Relaxed point defects in K2AgP (Cmcm)

Each is one defect in a periodic cell, named by the atoms that it adds and removes. Nearby atoms may have rearranged, and its site needn't be the most stable one. Unless it was free, the lattice is the bulk crystal's, which may come from another functional.

One Ag vacancy (Ag15K32P16, net moment 1 μB), relaxed in r2SCAN+rVV10:
63
Lattice="9.7293 -7.6793 0 -19.4586 0 0 -9.7293 15.3587 -11.7456" pbc="T T T"
P -14.612 5.795 -10.281
P -4.847 5.795 -10.281
K -16.266 8.75 -10.262
K -12.939 8.76 -10.281
K -6.519 8.76 -10.281
K -3.192 8.75 -10.262
P -9.729 9.643 -10.287
K -21.124 12.591 -10.28
K -17.793 12.591 -10.28
K -11.358 12.664 -10.324
K -8.101 12.664 -10.324
P -19.459 9.634 -10.242
Ag -14.606 3.843 -8.811
Ag -4.853 3.843 -8.811
Ag -19.459 7.728 -8.795
Ag -9.729 7.693 -8.815
K -1.658 2.786 -7.358
K 1.658 2.786 -7.358
P -19.459 5.744 -7.363
P -9.729 5.736 -7.352
K -11.394 2.776 -7.327
K -8.065 2.776 -7.327
K -16.256 6.608 -7.334
K -12.94 6.611 -7.347
K -6.519 6.611 -7.347
K -3.203 6.608 -7.334
P -24.326 9.57 -7.342
P -14.591 9.57 -7.342
Ag -9.729 -0.005 -5.865
Ag -14.597 3.84 -5.873
Ag -4.861 3.84 -5.873
Ag -9.729 7.685 -5.88
P -4.867 -1.89 -4.403
P 4.867 -1.89 -4.403
K -16.256 1.071 -4.411
K -12.94 1.068 -4.398
K -6.519 1.068 -4.398
K -3.203 1.071 -4.411
P -9.729 1.943 -4.394
P 0 1.935 -4.382
K -21.117 4.894 -4.388
K -17.8 4.894 -4.388
K -11.394 4.904 -4.418
K -8.065 4.904 -4.418
Ag 0 -0.049 -2.95
Ag -9.729 -0.014 -2.931
Ag -14.606 3.836 -2.934
Ag -4.853 3.836 -2.934
K -1.665 -4.912 -1.465
K 1.665 -4.912 -1.465
P -9.729 -1.964 -1.459
P 0 -1.955 -1.503
K -16.266 -1.071 -1.483
K -12.939 -1.081 -1.464
K -6.519 -1.081 -1.464
K -3.192 -1.071 -1.483
P -14.612 1.884 -1.465
P -4.847 1.884 -1.465
K -11.358 -4.985 -1.422
K -8.101 -4.985 -1.422
Ag -4.865 -3.84 0
Ag 4.865 -3.84 0
Ag -9.729 0 0
